Relaxed point defects in MgZnGe2P4 (I-4)

Each is one defect in a periodic cell, named by the atoms that it adds and removes. Nearby atoms may have rearranged, and its site needn't be the most stable one. Unless it was free, the lattice is the bulk crystal's, which may come from another functional.

Mg in place of one P atom (Ge12Mg7P23Zn6, charge -1), loosely relaxed in r2SCAN:
48
Lattice="2.793 -8.379 -5.3807 2.793 8.379 -5.3807 8.379 -2.793 5.3807" pbc="T T T"
Zn 5.504 -2.797 -8.155
P 6.908 -1.364 -6.93
P 4.182 1.287 -6.876
P 4.247 -4.266 -6.751
Ge 5.821 0.213 -5.655
Ge 5.601 -5.586 -5.37
Mg 2.802 2.712 -5.363
Ge 5.568 5.57 -5.408
Mg 2.853 -2.699 -5.341
Mg 8.275 -2.694 -5.338
Mg 7.979 2.229 -4.88
P 4.297 -6.946 -4.008
P 6.906 -4.26 -3.958
P 12.438 -4.24 -4.038
P 4.472 -1.252 -4.014
P 9.879 -1.342 -4.013
P 4.203 4.309 -4.041
Mg 6.1 0.51 -3.099
Ge 11.132 -2.81 -2.753
Ge 5.694 3.022 -2.813
Ge 5.623 -8.423 -2.732
Zn 2.795 -5.556 -2.707
Zn 2.856 0.058 -2.712
Zn 8.58 0.076 -2.739
Ge 11.164 2.799 -2.665
Zn 8.395 5.563 -2.679
Zn 8.318 -5.621 -2.59
Ge 5.602 -2.859 -2.613
P 9.729 -9.667 -1.394
P 9.709 -4.105 -1.364
P 1.514 -1.462 -1.442
P 7.116 -1.456 -1.425
P 4.221 1.608 -1.437
P 6.907 -7.069 -1.272
P 9.766 1.509 -1.281
P 6.997 4.243 -1.289
P 4.176 -4.231 -1.231
Ge 8.384 -8.365 -0.003
Ge 8.279 -2.879 0.042
Mg 0.019 -0.014 -0.027
Mg 5.604 0.017 0.007
Ge 8.322 2.823 -0.01
P 4.137 -1.47 1.337
P 9.7 -6.983 1.378
P 6.943 -4.311 1.39
P 9.629 -1.491 1.393
P 7.053 1.466 1.426
Ge 8.385 0.009 2.698

Mg in place of one P atom (Ge12Mg7P23Zn6, charge -3), loosely relaxed in r2SCAN:
48
Lattice="2.793 -8.379 -5.3807 2.793 8.379 -5.3807 8.379 -2.793 5.3807" pbc="T T T"
Zn 5.498 -2.779 -8.056
P 4.123 1.407 -6.995
P 6.862 -1.265 -6.873
P 4.234 -4.277 -6.699
Ge 5.753 0.428 -5.709
Ge 5.578 5.477 -5.352
Ge 5.633 -5.61 -5.35
Mg 8.22 -2.695 -5.337
Mg 2.887 -2.618 -5.345
Mg 2.816 2.733 -5.344
Mg 7.955 2.117 -4.786
P 4.494 -1.066 -4.231
P 9.879 -1.337 -4.052
P 4.301 -6.933 -3.976
P 12.459 -4.246 -4.029
P 6.912 -4.278 -3.943
P 4.169 4.307 -3.943
Mg 6.09 0.42 -3.098
Ge 11.118 -2.802 -2.777
Zn 2.909 0.048 -2.818
Zn 8.597 0.114 -2.772
Ge 5.71 2.967 -2.825
Ge 5.628 -8.421 -2.709
Zn 2.83 -5.492 -2.664
Zn 8.408 5.551 -2.68
Zn 8.315 -5.626 -2.625
Ge 5.362 -2.958 -2.636
P 7.07 -1.496 -1.518
P 9.767 -9.687 -1.377
P 9.696 -4.101 -1.404
P 1.597 -1.481 -1.442
P 4.201 1.567 -1.432
P 6.941 -7.066 -1.261
P 9.796 1.539 -1.282
P 6.991 4.241 -1.291
P 4.144 -4.475 -0.942
Ge 8.424 -8.356 -0.004
Ge 8.264 -2.848 -0.014
Mg 0.084 -0.04 -0.019
Mg 5.609 -0.036 -0.021
Ge 8.328 2.83 -0.008
P 9.747 -6.93 1.361
P 6.958 -4.31 1.363
P 4.134 -1.485 1.36
P 9.635 -1.499 1.377
P 7.053 1.442 1.412
Ge 8.407 -5.544 2.707
Ge 8.404 0.003 2.691

Mg in place of one P atom (Ge12Mg7P23Zn6, charge +2, atomic moments summing to 0.6 μB), loosely relaxed in r2SCAN:
48
Lattice="2.793 -8.379 -5.3807 2.793 8.379 -5.3807 8.379 -2.793 5.3807" pbc="T T T"
Zn 5.548 -2.817 -8.14
P 6.97 -1.369 -6.928
P 4.262 -4.255 -6.777
P 4.259 1.298 -6.834
Ge 5.823 0.099 -5.59
Ge 5.564 -5.559 -5.364
Mg 8.317 -2.751 -5.381
Mg 2.815 -2.73 -5.396
Mg 2.821 2.78 -5.427
Mg 8.159 2.616 -5.253
P 9.952 -1.401 -4.077
P 4.423 -1.284 -4.065
P 4.29 4.284 -4.084
P 4.296 -6.942 -4.018
P 6.926 -4.27 -3.997
P 12.513 -4.246 -4.049
Mg 6.016 0.433 -2.974
Ge 5.626 -8.403 -2.756
Zn 2.834 0.054 -2.763
Zn 2.797 -5.567 -2.74
Ge 5.593 -2.865 -2.722
Ge 11.214 -2.846 -2.717
Ge 5.63 3.047 -2.68
Zn 8.335 -5.608 -2.63
Zn 8.831 -0.251 -2.461
P 1.487 -1.429 -1.472
P 9.747 -9.634 -1.413
P 4.128 -4.124 -1.364
P 9.704 -4.077 -1.401
P 7.008 -1.446 -1.432
P 4.189 1.606 -1.446
P 9.741 1.571 -1.408
P 7.088 4.239 -1.358
P 6.954 -7.076 -1.338
Ge 2.792 -2.735 -0.07
Ge 8.409 -8.337 -0.035
Ge 8.384 -2.789 0.008
Ge 8.347 2.833 0.003
Mg 5.568 0.072 0.068
P 7.007 -4.165 1.33
P 4.133 -1.454 1.334
P 9.71 -7 1.355
P 9.674 -1.411 1.357
P 7.078 1.491 1.411
Ge 8.413 -5.54 2.62
Zn 5.644 -2.73 2.66
Ge 8.395 0.038 2.684
Mg 8.399 -2.771 5.325

Mg in place of one P atom (Ge12Mg7P23Zn6, charge -2, atomic moments summing to 0.5 μB), loosely relaxed in r2SCAN:
48
Lattice="2.793 -8.379 -5.3807 2.793 8.379 -5.3807 8.379 -2.793 5.3807" pbc="T T T"
Zn 5.512 -2.789 -8.102
P 6.885 -1.308 -6.898
P 4.147 1.343 -6.936
P 4.245 -4.273 -6.725
Ge 5.788 0.331 -5.684
Ge 5.615 -5.599 -5.355
Mg 2.809 2.723 -5.355
Ge 5.572 5.519 -5.384
Mg 2.872 -2.655 -5.348
Mg 8.247 -2.693 -5.34
Mg 7.961 2.176 -4.839
P 4.494 -1.178 -4.105
P 4.294 -6.939 -3.988
P 12.451 -4.25 -4.03
P 9.879 -1.338 -4.037
P 4.189 4.305 -3.993
P 6.905 -4.261 -3.944
Mg 6.094 0.468 -3.099
Ge 11.123 -2.808 -2.772
Zn 2.882 0.038 -2.757
Zn 8.59 0.101 -2.766
Ge 5.704 2.993 -2.82
Ge 5.626 -8.42 -2.721
Zn 2.797 -5.529 -2.689
Zn 8.4 5.557 -2.68
Zn 8.316 -5.62 -2.609
Ge 5.496 -2.899 -2.606
P 7.102 -1.47 -1.472
P 9.75 -9.675 -1.391
P 9.702 -4.099 -1.385
P 1.547 -1.471 -1.433
P 4.209 1.588 -1.433
P 6.926 -7.064 -1.27
P 9.78 1.523 -1.284
P 6.992 4.242 -1.291
P 4.156 -4.369 -1.09
Ge 8.405 -8.359 -0.008
Ge 8.275 -2.86 0.018
Mg 0.045 -0.024 -0.019
Mg 5.604 -0.011 -0.009
Ge 8.325 2.826 -0.011
P 4.133 -1.481 1.347
P 9.721 -6.952 1.363
P 6.952 -4.309 1.376
P 9.641 -1.498 1.39
P 7.051 1.455 1.415
Ge 8.388 -5.563 2.711
Ge 8.398 0.009 2.691

Mg in place of one Ge atom (Ge11Mg7P24Zn6, charge -2), relaxed in r2SCAN:
48
Lattice="2.793 -8.379 -5.3807 2.793 8.379 -5.3807 8.379 -2.793 5.3807" pbc="T T T"
Mg 5.588 -0.001 -10.753
Zn 5.637 -2.818 -8.098
Ge 8.382 -0.028 -8.065
Zn 5.544 2.789 -8.004
P 4.252 -4.278 -6.764
P 6.97 -1.372 -6.77
P 4.248 1.258 -6.709
Ge 5.536 -5.661 -5.367
Mg 8.435 -2.832 -5.358
Ge 5.671 -0.049 -5.377
Mg 8.353 2.749 -5.382
Mg 2.805 2.837 -5.403
Ge 5.516 5.632 -5.394
P 4.238 4.307 -4.084
P 6.855 -4.262 -4.007
P 4.281 -1.351 -4.007
P 9.905 -1.353 -3.97
P 6.958 1.244 -4.042
P 4.227 -6.936 -3.919
P 12.529 -4.248 -3.938
Zn 8.392 -5.587 -2.735
Ge 5.557 -2.814 -2.696
Ge 11.208 -2.802 -2.687
Zn 2.777 0.019 -2.697
Zn 8.382 -0.026 -2.727
Mg 5.591 2.792 -2.691
Ge 11.139 2.788 -2.697
Zn 8.391 5.594 -2.647
P 1.417 -1.452 -1.451
P 9.758 -9.656 -1.395
P 7.058 -7.071 -1.41
P 4.109 -4.08 -1.354
P 9.719 -4.092 -1.396
P 7.014 -1.493 -1.402
P 9.698 1.485 -1.405
P 4.032 1.437 -1.333
P 7.132 4.153 -1.325
Ge 8.387 -8.377 -0.005
Mg 11.17 -5.588 -0.009
Ge 8.361 -2.783 -0.015
Mg 5.543 0.022 -0.021
Ge 8.423 2.858 0.002
P 7.1 1.462 1.343
P 9.682 -7.028 1.397
P 7.059 -4.136 1.364
P 4.103 -1.454 1.388
P 9.681 -1.425 1.352
Ge 8.394 0.031 2.671

Zn in place of one P atom (Ge12Mg6P23Zn7, charge +1), relaxed in r2SCAN:
48
Lattice="2.793 -8.379 -5.3807 2.793 8.379 -5.3807 8.379 -2.793 5.3807" pbc="T T T"
Zn 5.559 -2.895 -8.164
Zn 5.565 2.766 -8.073
P 6.968 -1.452 -6.936
P 4.208 -4.243 -6.759
P 4.239 1.248 -6.792
Ge 5.72 -0.102 -5.588
Ge 5.522 -5.558 -5.353
Mg 2.794 -2.725 -5.358
Mg 2.815 2.748 -5.393
Mg 8.317 -2.764 -5.326
P 4.263 -6.951 -3.988
P 6.865 -4.252 -3.972
P 12.507 -4.263 -4.019
P 9.927 -1.378 -4.033
P 4.36 -1.274 -4.016
P 4.324 4.193 -4.045
Zn 6.559 1.109 -3.737
Ge 5.599 -8.431 -2.754
Zn 8.339 -5.603 -2.672
Ge 11.191 -2.854 -2.703
Ge 5.575 -2.798 -2.711
Zn 2.843 0.061 -2.704
Zn 8.699 -0.175 -2.499
Ge 5.62 2.939 -2.537
P 9.739 -9.67 -1.401
P 7.001 -7.13 -1.38
P 4.123 -4.11 -1.38
P 9.686 -4.091 -1.39
P 1.489 -1.464 -1.429
P 7.01 -1.434 -1.423
P 4.11 1.592 -1.357
P 9.736 1.555 -1.38
P 7.064 4.239 -1.294
Ge 8.415 -8.371 -0.016
Mg 5.611 -5.591 -0.035
Ge 2.791 -2.785 -0.019
Ge 8.371 -2.757 -0.005
Mg 5.558 0.064 -0.033
Ge 8.345 2.833 0.019
P 4.134 -1.451 1.328
P 9.703 -7.022 1.383
P 7.055 -4.129 1.38
P 9.671 -1.425 1.395
P 7.056 1.463 1.385
Ge 8.413 -5.56 2.66
Zn 5.593 -2.754 2.678
Ge 8.369 0.03 2.691
Mg 8.393 -2.797 5.347

Zn in place of one P atom (Ge12Mg6P23Zn7, charge +3), loosely relaxed in r2SCAN:
48
Lattice="2.793 -8.379 -5.3807 2.793 8.379 -5.3807 8.379 -2.793 5.3807" pbc="T T T"
Zn 5.524 -2.843 -8.087
P 7.008 -1.395 -6.856
P 4.27 1.297 -6.797
P 4.237 -4.275 -6.741
Ge 5.602 -0.147 -5.574
Ge 5.536 -5.568 -5.325
Mg 8.368 -2.818 -5.337
Mg 8.315 2.727 -5.266
P 4.29 4.251 -4.054
P 4.269 -6.954 -3.987
P 6.902 -4.283 -3.976
P 12.491 -4.26 -4.005
P 9.935 -1.399 -4.041
P 4.348 -1.313 -3.968
Zn 6.1 0.512 -3.124
Ge 5.615 -8.376 -2.716
Zn 2.801 -5.569 -2.71
Ge 5.579 -2.891 -2.683
Ge 11.184 -2.852 -2.674
Zn 2.731 0.049 -2.731
Zn 8.336 -5.613 -2.621
Ge 5.507 2.999 -2.571
Zn 8.691 -0.19 -2.537
P 6.959 -1.429 -1.461
P 9.727 -9.669 -1.383
P 9.676 -4.072 -1.37
P 1.466 -1.456 -1.417
P 4.118 1.541 -1.431
P 9.718 1.537 -1.405
P 7.084 4.141 -1.378
P 6.977 -7.087 -1.31
P 4.118 -4.143 -1.326
Ge 8.411 -8.363 -0.002
Mg 11.134 -5.556 0.008
Ge 2.799 -2.741 -0.023
Ge 8.37 -2.747 0.005
Mg 11.169 -0.015 -0.034
Mg 5.552 0.052 0.03
Ge 8.35 2.781 0.04
P 9.686 -7.023 1.406
P 7.044 -4.116 1.382
P 4.113 -1.437 1.373
P 9.65 -1.397 1.369
P 7.046 1.465 1.427
Ge 8.4 -5.55 2.666
Zn 5.604 -2.734 2.68
Ge 8.358 0.021 2.711
Mg 8.376 -2.794 5.363

Zn in place of one P atom (Ge12Mg6P23Zn7, charge -1), loosely relaxed in r2SCAN:
48
Lattice="2.793 -8.379 -5.3807 2.793 8.379 -5.3807 8.379 -2.793 5.3807" pbc="T T T"
Zn 5.496 -2.83 -8.163
P 6.905 -1.38 -6.947
P 4.135 1.289 -6.894
P 4.196 -4.219 -6.708
Ge 5.782 0.206 -5.726
Mg 8.288 -2.735 -5.375
Mg 2.781 2.703 -5.351
Ge 5.563 5.536 -5.374
Ge 5.53 -5.544 -5.314
Mg 2.943 -2.577 -5.232
Mg 8.128 2.37 -5.089
P 12.423 -4.259 -4.051
P 4.253 -6.939 -3.971
P 9.866 -1.348 -4.037
P 4.215 4.24 -4.012
P 6.883 -4.229 -3.938
P 4.598 -1.065 -3.884
Zn 6.453 0.789 -3.535
Ge 5.613 -8.427 -2.751
Ge 11.105 -2.829 -2.768
Zn 2.763 -5.554 -2.691
Zn 8.508 -0.028 -2.684
Ge 5.529 2.826 -2.688
Ge 11.155 2.762 -2.653
Zn 8.36 5.552 -2.678
Zn 8.343 -5.609 -2.626
Ge 5.63 -2.804 -2.588
Zn 2.826 0.058 -2.63
P 9.724 -9.686 -1.387
P 1.49 -1.506 -1.408
P 6.963 -7.098 -1.332
P 4.169 -4.2 -1.265
P 9.734 -4.131 -1.34
P 7.129 -1.501 -1.34
P 9.741 1.464 -1.31
P 4.087 1.587 -1.298
P 6.961 4.15 -1.349
Mg 5.592 0.013 -0.059
Ge 8.403 -8.369 -0.002
Mg 0.013 -0.022 -0.015
Ge 8.312 2.794 -0.03
Ge 8.322 -2.885 0.07
P 4.133 -1.475 1.33
P 9.719 -6.962 1.368
P 6.974 -4.287 1.411
P 9.643 -1.493 1.442
P 7.04 1.444 1.402
Ge 8.366 0.021 2.719

Zn in place of one P atom (Ge12Mg6P23Zn7, charge -3), loosely relaxed in r2SCAN:
48
Lattice="2.793 -8.379 -5.3807 2.793 8.379 -5.3807 8.379 -2.793 5.3807" pbc="T T T"
Zn 5.594 -2.837 -8.099
Zn 5.658 2.793 -7.973
P 4.147 -4.233 -6.776
P 6.929 -1.362 -6.832
P 4.22 1.277 -6.79
Ge 5.466 -5.561 -5.368
Ge 5.57 -0.032 -5.431
Mg 2.83 8.324 -5.381
Mg 8.329 -2.767 -5.335
Ge 5.662 5.538 -5.329
Mg 2.886 2.671 -5.223
Mg 8.397 2.525 -5.047
P 4.081 -1.401 -4.188
P 9.958 -1.367 -4.066
P 12.478 -4.267 -3.977
P 6.788 -4.209 -4.014
P 4.265 -6.973 -3.947
P 4.342 4.228 -3.939
Zn 6.745 0.957 -3.674
Zn 8.885 0.31 -2.908
Ge 5.503 -2.641 -2.801
Ge 5.64 -8.428 -2.698
Zn 8.323 -5.548 -2.73
Ge 11.157 -2.808 -2.699
Zn 2.82 0.018 -2.723
Zn 8.454 5.481 -2.688
Ge 11.243 2.743 -2.58
Ge 5.64 2.771 -2.633
P 6.896 -0.89 -2.068
P 9.798 -9.705 -1.412
P 7.058 -7.077 -1.374
P 9.546 -3.953 -1.441
P 4.292 -4.134 -1.259
P 1.567 -1.517 -1.347
P 4.045 1.587 -1.349
P 7.037 4.145 -1.298
P 9.894 1.467 -1.161
Mg 5.603 0.017 -0.161
Mg 10.917 -5.552 -0.137
Ge 8.025 -2.604 -0.069
Ge 8.466 -8.397 -0.034
Ge 8.384 2.792 0.015
P 9.746 -7.077 1.437
P 4.221 -1.462 1.373
P 9.632 -1.518 1.371
P 7.045 1.435 1.36
P 7.187 -4.267 1.464
Ge 8.41 -0.016 2.629

Zn in place of one P atom (Ge12Mg6P23Zn7, charge +2, atomic moments summing to 0.6 μB), loosely relaxed in r2SCAN:
48
Lattice="2.793 -8.379 -5.3807 2.793 8.379 -5.3807 8.379 -2.793 5.3807" pbc="T T T"
Zn 5.534 -2.877 -8.119
Zn 5.57 2.797 -8.07
P 6.983 -1.426 -6.908
P 4.242 1.284 -6.789
P 4.199 -4.24 -6.729
Ge 5.734 -0.041 -5.59
Ge 5.5 -5.549 -5.318
Mg 8.337 -2.802 -5.348
Mg 2.786 -2.694 -5.332
Mg 8.261 2.67 -5.268
P 4.254 -6.954 -3.972
P 6.881 -4.267 -3.966
P 12.496 -4.274 -4.017
P 9.942 -1.41 -4.048
P 4.408 -1.244 -3.967
P 4.304 4.201 -4.033
Zn 6.198 0.573 -3.218
Ge 5.609 -8.411 -2.735
Ge 5.575 -2.856 -2.683
Ge 11.198 -2.863 -2.684
Zn 2.773 0.05 -2.698
Zn 8.326 -5.607 -2.623
Ge 5.545 2.9 -2.562
Zn 8.728 -0.2 -2.529
P 6.968 -1.407 -1.456
P 9.719 -9.673 -1.39
P 9.675 -4.07 -1.369
P 1.467 -1.47 -1.417
P 9.722 1.538 -1.39
P 4.067 1.569 -1.356
P 7.053 4.153 -1.353
P 6.966 -7.102 -1.328
P 4.12 -4.135 -1.331
Ge 8.41 -8.361 -0.008
Ge 2.781 -2.776 -0.011
Ge 8.357 -2.747 0.009
Mg 11.168 -0.032 -0.009
Mg 5.533 0.066 0.01
Ge 8.334 2.797 0.03
P 9.697 -7.013 1.393
P 7.019 -4.142 1.367
P 4.121 -1.456 1.352
P 9.645 -1.413 1.4
P 7.039 1.464 1.417
Ge 8.395 -5.557 2.661
Zn 5.588 -2.76 2.683
Ge 8.35 0.031 2.718
Mg 8.379 -2.793 5.359

Zn in place of one P atom (Ge12Mg6P23Zn7, charge -2, atomic moments summing to 0.4 μB), loosely relaxed in r2SCAN:
48
Lattice="2.793 -8.379 -5.3807 2.793 8.379 -5.3807 8.379 -2.793 5.3807" pbc="T T T"
Zn 5.552 -2.812 -8.123
Ge 8.374 -0.046 -8.079
Zn 5.576 2.786 -7.985
P 4.184 -4.253 -6.779
P 6.889 -1.364 -6.84
P 4.197 1.235 -6.796
Ge 5.5 -5.583 -5.366
Mg 8.313 -2.756 -5.358
Ge 5.62 0.01 -5.437
Ge 5.617 5.56 -5.358
Mg 2.871 2.754 -5.343
Mg 8.415 2.609 -5.172
P 12.478 -4.258 -4.032
P 6.837 -4.238 -3.999
P 4.246 -1.367 -4.048
P 9.901 -1.37 -4.036
P 4.278 4.279 -3.982
P 4.242 -6.943 -3.947
Zn 6.79 1.153 -3.785
Ge 11.169 -2.817 -2.751
Zn 8.636 0.126 -2.791
Zn 8.336 -5.59 -2.725
Ge 5.559 -2.774 -2.688
Zn 2.849 0.033 -2.711
Ge 5.614 2.846 -2.697
Zn 8.379 5.578 -2.678
P 7.094 -1.373 -1.525
P 9.769 -9.687 -1.404
P 7.036 -7.097 -1.393
P 9.68 -4.086 -1.436
P 1.537 -1.485 -1.394
P 4.091 1.598 -1.376
P 4.212 -4.177 -1.267
P 9.822 1.508 -1.293
P 7.012 4.174 -1.328
Ge 8.32 -2.759 -0.055
Mg 5.582 0.044 -0.12
Ge 8.412 -8.397 -0.018
Mg 11.1 -5.565 -0.017
Mg 0.039 -0.026 -0.015
Ge 8.371 2.813 -0.031
P 7.06 1.452 1.345
P 9.696 -7.044 1.415
P 7.1 -4.147 1.405
P 9.683 -1.459 1.36
P 4.152 -1.426 1.354
Ge 8.383 0.004 2.641
Ge 8.415 -5.566 2.725

Zn in place of one Ge atom (Ge11Mg6P24Zn7, charge -2), relaxed in r2SCAN:
48
Lattice="2.793 -8.379 -5.3807 2.793 8.379 -5.3807 8.379 -2.793 5.3807" pbc="T T T"
Mg 5.585 -0.002 -10.755
Zn 5.634 -2.815 -8.116
Ge 8.382 -0.021 -8.068
Zn 5.567 2.787 -8.026
P 4.25 -4.278 -6.77
P 6.953 -1.344 -6.766
P 4.251 1.275 -6.721
Ge 5.571 -5.65 -5.397
Mg 2.796 -2.795 -5.388
Mg 8.432 -2.839 -5.398
Ge 5.661 -0.017 -5.356
Mg 8.342 2.748 -5.356
Mg 2.826 2.836 -5.365
Ge 5.525 5.593 -5.362
P 4.253 -6.935 -3.954
P 6.867 -4.252 -4.014
P 12.501 -4.248 -3.965
P 9.888 -1.355 -3.986
P 4.281 -1.349 -4.002
P 6.896 1.313 -3.98
P 4.298 4.245 -3.999
Zn 8.386 -5.586 -2.729
Ge 5.567 -2.811 -2.696
Ge 11.201 -2.795 -2.687
Zn 2.787 0.017 -2.67
Zn 8.373 0.002 -2.737
Zn 5.59 2.78 -2.683
Ge 11.149 2.789 -2.688
Zn 8.363 5.576 -2.654
P 9.741 -9.67 -1.395
P 7.045 -7.066 -1.397
P 4.121 -4.087 -1.356
P 9.722 -4.093 -1.393
P 1.43 -1.475 -1.415
P 7.025 -1.489 -1.402
P 4.098 1.488 -1.396
P 9.716 1.477 -1.385
P 7.062 4.091 -1.397
Ge 8.384 -8.378 -0.005
Ge 8.364 -2.785 -0.01
Mg 5.543 0.032 -0.043
Ge 8.388 2.851 -0.025
P 7.09 1.456 1.347
P 9.684 -7.03 1.395
P 7.065 -4.139 1.373
P 4.105 -1.444 1.377
P 9.682 -1.435 1.367
Ge 8.386 0.022 2.674

Zn in place of one Ge atom (Ge11Mg6P24Zn7, charge -1, atomic moments summing to 0.6 μB), relaxed in r2SCAN:
48
Lattice="2.793 -8.379 -5.3807 2.793 8.379 -5.3807 8.379 -2.793 5.3807" pbc="T T T"
Mg 5.588 0 -10.749
Zn 5.639 -2.832 -8.087
Ge 8.379 -0.019 -8.06
Zn 5.564 2.793 -8.037
P 4.255 -4.285 -6.768
P 6.959 -1.349 -6.76
P 4.253 1.279 -6.737
Ge 5.567 -5.646 -5.371
Mg 8.432 -2.851 -5.4
Mg 2.795 -2.794 -5.384
Ge 5.646 -0.018 -5.364
Mg 2.809 2.81 -5.382
Mg 8.353 2.766 -5.375
Ge 5.549 5.596 -5.375
P 6.875 -4.256 -4.011
P 12.516 -4.252 -3.953
P 9.884 -1.363 -3.991
P 4.282 -1.345 -4.003
P 6.895 1.333 -4.003
P 4.292 4.239 -4.033
P 4.254 -6.937 -3.948
Zn 8.378 -5.591 -2.717
Ge 5.574 -2.805 -2.702
Ge 11.196 -2.803 -2.676
Zn 2.786 0.007 -2.672
Zn 8.365 -0.002 -2.72
Ge 11.154 2.794 -2.689
Zn 8.38 5.592 -2.661
Zn 5.589 2.783 -2.65
P 9.74 -9.673 -1.389
P 7.046 -7.073 -1.395
P 4.126 -4.087 -1.377
P 9.718 -4.1 -1.393
P 1.427 -1.472 -1.411
P 7.024 -1.486 -1.403
P 4.076 1.505 -1.413
P 9.698 1.493 -1.395
P 7.091 4.087 -1.418
Ge 8.381 -8.38 -0.001
Ge 8.368 -2.788 -0.007
Mg 5.544 0.038 -0.05
Ge 8.392 2.85 0.007
P 9.678 -7.031 1.393
P 7.064 -4.134 1.37
P 4.104 -1.435 1.375
P 9.677 -1.435 1.371
P 7.084 1.456 1.352
Ge 8.38 0.017 2.685

Ge in place of one Mg atom (Ge13Mg5P24Zn6, charge +2), loosely relaxed in r2SCAN:
48
Lattice="2.793 -8.379 -5.3807 2.793 8.379 -5.3807 8.379 -2.793 5.3807" pbc="T T T"
Zn 5.637 -2.79 -8.06
Ge 8.359 -0.075 -8.055
Zn 5.528 2.809 -8.075
P 4.243 -4.279 -6.789
P 4.253 1.312 -6.762
P 6.921 -1.33 -6.718
Ge 5.575 -5.599 -5.436
Ge 5.571 0.004 -5.364
Mg 2.812 2.809 -5.39
Ge 2.796 8.369 -5.378
Mg 8.348 -2.862 -5.337
Ge 11.151 -0.017 -5.337
Ge 5.578 5.596 -5.325
P 4.196 -6.988 -4.043
P 6.824 -4.31 -3.954
P 12.559 -4.187 -4.038
P 4.259 -1.352 -3.993
P 9.85 -1.366 -3.992
P 6.9 1.346 -4.006
P 4.284 4.237 -3.976
Zn 8.387 -5.6 -2.695
Ge 5.559 -2.789 -2.694
Ge 11.183 -2.748 -2.686
Zn 2.8 0.032 -2.705
Zn 8.357 -0.009 -2.701
Ge 5.602 2.78 -2.699
Ge 11.107 2.807 -2.717
Zn 8.389 5.538 -2.705
P 7.053 -7.118 -1.421
P 4.08 -4.06 -1.4
P 9.746 -4.112 -1.423
P 7.026 -1.495 -1.401
P 4.15 1.478 -1.39
P 9.731 1.471 -1.409
P 7.035 4.098 -1.385
P 9.793 -9.757 -1.334
P 1.391 -1.409 -1.348
Mg 5.573 -5.59 -0.051
Ge 8.414 2.791 -0.058
Mg 11.172 -5.589 -0.018
Ge 8.4 -2.785 -0.045
Mg 5.626 0.027 0.006
P 7.073 -4.129 1.329
P 9.672 -7.006 1.385
P 9.709 -1.456 1.354
P 4.126 -1.436 1.399
P 7.132 1.477 1.401
Ge 8.445 -0.016 2.659

Ge in place of one Zn atom (Ge13Mg6P24Zn5, charge +2), relaxed in r2SCAN:
48
Lattice="2.793 -8.379 -5.3807 2.793 8.379 -5.3807 8.379 -2.793 5.3807" pbc="T T T"
Zn 5.573 -2.781 -8.066
Ge 8.397 -0.026 -8.02
P 4.227 -4.276 -6.789
P 6.923 -1.306 -6.753
P 4.239 1.335 -6.759
Ge 5.585 -5.533 -5.407
Mg 2.829 -2.761 -5.423
Mg 8.383 -2.803 -5.382
Ge 11.183 -0.067 -5.413
Ge 5.632 0.013 -5.36
Mg 8.406 2.739 -5.351
Ge 5.529 5.58 -5.348
P 4.268 -6.932 -4.005
P 6.895 -4.251 -3.988
P 12.486 -4.244 -4.004
P 4.27 -1.317 -4.008
P 9.861 -1.336 -3.998
P 6.886 1.357 -3.957
P 4.262 4.236 -3.962
Ge 11.165 -2.8 -2.752
Ge 2.805 -5.588 -2.687
Zn 8.422 -5.583 -2.704
Ge 5.595 -2.781 -2.75
Zn 2.783 0.012 -2.693
Zn 8.366 -0.009 -2.678
Ge 5.567 2.793 -2.663
Ge 11.16 2.792 -2.658
Zn 8.374 5.555 -2.702
P 9.738 -9.706 -1.426
P 7.075 -7.071 -1.387
P 4.141 -4.115 -1.368
P 9.741 -4.07 -1.39
P 1.464 -1.501 -1.396
P 7.003 -1.506 -1.383
P 4.109 1.481 -1.369
P 9.715 1.483 -1.382
P 7.031 4.096 -1.388
Ge 8.378 -2.79 -0.013
Mg 5.575 0.005 0.002
Mg 11.14 0.035 0.037
Ge 8.372 2.797 -0.007
Mg 11.146 5.557 -0.04
P 9.719 -7.047 1.369
P 7.097 -4.16 1.367
P 4.088 -1.451 1.381
P 9.682 -1.462 1.379
P 7.08 1.444 1.37
Ge 8.383 -0.002 2.66

Ge in place of one Zn atom (Ge13Mg6P24Zn5, charge +1, atomic moments summing to 0.5 μB), relaxed in r2SCAN:
48
Lattice="2.793 -8.379 -5.3807 2.793 8.379 -5.3807 8.379 -2.793 5.3807" pbc="T T T"
Zn 5.576 -2.792 -8.059
P 4.233 -4.292 -6.763
P 6.947 -1.313 -6.77
P 4.254 1.327 -6.751
Ge 5.599 -5.576 -5.392
Mg 2.808 -2.769 -5.402
Mg 8.383 -2.793 -5.366
Ge 5.639 0.006 -5.379
Ge 11.185 -0.017 -5.383
Mg 8.394 2.753 -5.378
Ge 5.546 5.573 -5.381
Mg 2.793 8.361 -5.378
P 4.371 -7.014 -3.985
P 6.898 -4.257 -3.987
P 12.476 -4.245 -3.985
P 4.286 -1.325 -4.014
P 9.871 -1.327 -3.985
P 6.894 1.358 -3.974
P 4.273 4.24 -3.975
Ge 2.784 -5.6 -2.809
Ge 5.671 -8.458 -2.685
Zn 8.398 -5.595 -2.686
Ge 5.58 -2.802 -2.737
Ge 11.168 -2.793 -2.718
Zn 2.789 0.012 -2.705
Zn 8.369 0.003 -2.68
Ge 5.58 2.795 -2.675
Ge 11.1 2.859 -2.68
Zn 8.371 5.571 -2.681
P 9.734 -9.698 -1.379
P 7.059 -7.093 -1.385
P 4.116 -4.139 -1.393
P 9.727 -4.077 -1.382
P 1.45 -1.48 -1.399
P 7.011 -1.503 -1.406
P 4.13 1.48 -1.384
P 9.708 1.504 -1.379
P 7.03 4.1 -1.372
Ge 8.36 -2.782 -0.009
Mg 5.586 -0.005 -0.007
Mg 11.152 0.035 0.014
Ge 8.364 2.792 0.01
P 9.62 -6.938 1.391
P 7.029 -4.104 1.369
P 4.142 -1.51 1.361
P 9.679 -1.451 1.375
P 7.07 1.438 1.39
Ge 8.376 -0.012 2.684
